Relaxed crystal structures

LuMoO4Cl (P-1), relaxed in r2SCAN:
{"group": "P-1", "cell": {"a": 5.878, "b": 6.467, "c": 6.849, "alpha": 73.79, "beta": 77.6, "gamma": 70.91}, "sites": [["Lu", "2i", 0.2415, 0.1999, 0.3692], ["Mo", "2i", 0.3798, 0.3554, 0.767], ["O", "2i", 0.0942, 0.5209, 0.6953], ["O", "2i", 0.3534, 0.2479, 0.0319], ["O", "2i", 0.4206, 0.4775, 0.3003], ["O", "2i", 0.479, 0.1328, 0.6279], ["Cl", "2i", 0.0073, 0.0283, 0.7296]]}

CsMoO3(OH) (P21/c), relaxed in r2SCAN:
{"group": "P2_1/c", "cell": {"a": 8.251, "b": 8.56, "c": 7.845, "beta": 112.15}, "sites": [["Cs", "4e", 0.1998, 0.1282, 0.2086], ["Mo", "4e", 0.7257, 0.1186, 0.2543], ["O", "4e", 0.5452, 0.2061, 0.0493], ["O", "4e", 0.6298, 0.0401, 0.401], ["O", "4e", 0.8736, 0.2625, 0.3691], ["O", "4e", 0.8372, 0.9734, 0.1889], ["H", "4e", 0.5718, 0.3081, 0.005]]}

CsMoO3(OH) (P21/c), relaxed in HSE06:
{"group": "P2_1/c", "cell": {"a": 8.427, "b": 8.743, "c": 8.071, "beta": 113.04}, "sites": [["Cs", "4e", 0.1984, 0.1285, 0.2151], ["Mo", "4e", 0.7334, 0.1224, 0.2578], ["O", "4e", 0.5577, 0.2199, 0.0677], ["O", "4e", 0.6435, 0.0515, 0.4039], ["O", "4e", 0.8925, 0.2524, 0.3682], ["O", "4e", 0.8231, 0.976, 0.1809], ["H", "4e", 0.5874, 0.311, 0.0123]]}

Cs4Mo3O10(OH)2 (P1), relaxed in r2SCAN:
{"group": "P1", "cell": {"a": 6.464, "b": 6.619, "c": 12.073, "alpha": 105.15, "beta": 106.3, "gamma": 59.42}, "sites": [["Cs", "1a", 0.333, 0.333, 0], ["Cs", "1a", 0.7187, 0.8153, 0.305], ["Cs", "1a", 0.1836, 0.1878, 0.5749], ["Cs", "1a", 0.901, 0.8954, 0.7132], ["Mo", "1a", 0.0252, 0.0504, 0.1807], ["Mo", "1a", 0.4704, 0.4947, 0.4634], ["Mo", "1a", 0.6145, 0.5966, 0.8322], ["O", "1a", 0.9202, 0.8467, 0.0913], ["O", "1a", 0.2291, 0.058, 0.1153], ["O", "1a", 0.7632, 0.3346, 0.1987], ["O", "1a", 0.1738, 0.9611, 0.3186], ["O", "1a", 0.4378, 0.4074, 0.3025], ["O", "1a", 0.6373, 0.651, 0.5139], ["O", "1a", 0.1852, 0.6546, 0.5063], ["O", "1a", 0.6339, 0.2296, 0.523], ["O", "1a", 0.6895, 0.6194, 0.9934], ["O", "1a", 0.4447, 0.4427, 0.7835], ["O", "1a", 0.8883, 0.4409, 0.7788], ["O", "1a", 0.4481, 0.8783, 0.789], ["H", "1a", 0.5707, 0.3807, 0.2612], ["H", "1a", 0.7794, 0.7161, 0.0375]]}

K4Mo3O10(OH)2 (P1), relaxed in r2SCAN:
{"group": "P1", "cell": {"a": 6.013, "b": 6.047, "c": 11.642, "alpha": 105.6, "beta": 105.51, "gamma": 60.24}, "sites": [["K", "1a", 0.333, 0.333, 0], ["K", "1a", 0.7346, 0.7971, 0.3273], ["K", "1a", 0.1889, 0.1767, 0.5878], ["K", "1a", 0.8911, 0.8817, 0.701], ["Mo", "1a", 0.0433, 0.0425, 0.1896], ["Mo", "1a", 0.4694, 0.477, 0.4697], ["Mo", "1a", 0.6138, 0.5864, 0.8342], ["O", "1a", 0.9588, 0.7847, 0.129], ["O", "1a", 0.2348, 0.0364, 0.0989], ["O", "1a", 0.7473, 0.3402, 0.1953], ["O", "1a", 0.2113, 1.0028, 0.3375], ["O", "1a", 0.4265, 0.3778, 0.3042], ["O", "1a", 0.6814, 0.614, 0.5176], ["O", "1a", 0.1699, 0.689, 0.5179], ["O", "1a", 0.6097, 0.1951, 0.5317], ["O", "1a", 0.6926, 0.5735, 0.9967], ["O", "1a", 0.3709, 0.4884, 0.7771], ["O", "1a", 0.896, 0.3684, 0.7725], ["O", "1a", 0.5127, 0.8947, 0.8049], ["H", "1a", 0.5579, 0.3664, 0.2567], ["H", "1a", 0.7934, 0.6649, 0.0561]]}

Cs5Mo4O13(OH)3 (R3), relaxed in r2SCAN:
{"group": "R3", "cell": {"a": 13.144, "c": 12.077}, "sites": [["Mo", "3a", 0, 0, 0], ["Mo", "9b", 0.1508, 0.3641, 0.2377], ["Cs", "3a", 0, 0, 0.3791], ["Cs", "3a", 0, 0, 0.709], ["Cs", "9b", 0.8507, 0.6798, 0.0967], ["O", "3a", 0, 0, 0.1442], ["O", "9b", 0.0663, 0.1478, 0.9523], ["O", "9b", 0.1925, 0.3157, 0.1064], ["O", "9b", 0.0135, 0.2563, 0.2831], ["O", "9b", 0.2563, 0.3922, 0.3378], ["O", "9b", 0.1491, 0.4953, 0.2212], ["H", "9b", 0.1383, 0.2625, 0.0491]]}

Cs5Mo4O13(OH)3 (P1), relaxed in r2SCAN:
{"group": "P1", "cell": {"a": 8.459, "b": 8.662, "c": 8.988, "alpha": 102.35, "beta": 105.6, "gamma": 102.55}, "sites": [["Mo", "1a", 0, 0, 0], ["Mo", "1a", 0.3584, 0.4088, 0.722], ["Mo", "1a", 0.9027, 0.3885, 0.4345], ["Mo", "1a", 0.4328, 0.8508, 0.2908], ["Cs", "1a", 0.4113, 0.355, 0.2021], ["Cs", "1a", 0.6937, 0.7018, 0.6308], ["Cs", "1a", 1.0171, 0.914, 0.4161], ["Cs", "1a", 0.3728, 0.8786, 0.8213], ["Cs", "1a", 0.9037, 0.3878, 0.873], ["O", "1a", 0.1152, 0.0942, 0.2041], ["O", "1a", 0.1023, 0.1061, 0.8862], ["O", "1a", 0.7887, 0.0169, -0.0398], ["O", "1a", 0.0011, 0.7898, -0.0512], ["O", "1a", 0.2944, 0.1812, 0.7152], ["O", "1a", 0.8423, 0.3153, 0.206], ["O", "1a", 0.2085, 0.7097, 0.1745], ["O", "1a", 0.2628, 0.5221, -0.1643], ["O", "1a", 0.0137, 0.2766, 0.5396], ["O", "1a", 0.4808, 0.0057, 0.2012], ["O", "1a", 0.5768, 0.4813, 0.831], ["O", "1a", 1.0111, 0.5985, 0.5052], ["O", "1a", 0.4432, 0.9284, 0.4895], ["O", "1a", 0.3462, 0.4606, 0.5428], ["O", "1a", 0.7149, 0.3714, 0.4817], ["O", "1a", 0.5809, 0.7371, 0.2957], ["H", "1a", 0.2126, 0.1582, 0.7753], ["H", "1a", 0.8124, 0.2004, 0.1409], ["H", "1a", 0.1343, 0.7402, 0.0848]]}

Cs4Mo3O10(OH)2 (P-1), relaxed in r2SCAN:
{"group": "P-1", "cell": {"a": 6.475, "b": 6.634, "c": 24.014, "alpha": 105.33, "beta": 106.46, "gamma": 59.41}, "sites": [["Cs", "2i", 0.7868, 0.7925, 0.6773], ["Cs", "2i", 0.1747, 0.2746, 0.8293], ["Cs", "2i", 0.6396, 0.6459, 0.9643], ["Cs", "2i", 0.3568, 0.355, 0.535], ["Mo", "2i", 0.4805, 0.5063, 0.7643], ["Mo", "2i", 0.9267, 0.9525, 0.907], ["Mo", "2i", 0.0685, 0.052, 0.5912], ["O", "2i", 0.3663, 0.3082, 0.7195], ["O", "2i", 0.6853, 0.5059, 0.7302], ["O", "2i", 0.2248, 0.7928, 0.7739], ["O", "2i", 0.6303, 0.4161, 0.8334], ["O", "2i", 0.8971, 0.8591, 0.8257], ["O", "2i", 0.093, 0.1087, 0.9314], ["O", "2i", 0.6403, 0.113, 0.9273], ["O", "2i", 0.0895, 0.6909, 0.938], ["O", "2i", 0.154, 0.0694, 0.6716], ["O", "2i", 0.8968, 0.8996, 0.5673], ["O", "2i", 0.337, 0.8952, 0.562], ["O", "2i", 0.9019, 0.3353, 0.5707], ["H", "2i", 0.0293, 0.8365, 0.806], ["H", "2i", 0.2382, 0.1739, 0.6941]]}

Cs4Mo3O10(OH)2 (Fdd2), relaxed in r2SCAN:
{"group": "Fdd2", "cell": {"a": 17.425, "b": 16.809, "c": 12.289}, "sites": [["Mo", "8a", 0, 0, 0], ["Mo", "16b", 0.0485, 0.1754, 0.627], ["Cs", "16b", 0.145, 0.9527, 0.7208], ["Cs", "16b", 0.8191, 0.138, 0.0607], ["O", "16b", 0.0768, 0.0327, 0.0798], ["O", "16b", 0.9678, 0.0806, 0.9158], ["O", "16b", 1.0476, 0.1079, 0.7488], ["O", "16b", 0.0263, 0.2736, 0.6597], ["O", "16b", 0.138, 0.1725, 0.5654], ["O", "16b", -0.0197, 0.1426, 0.5338], ["H", "16b", 1.012, 0.1002, 0.8139]]}
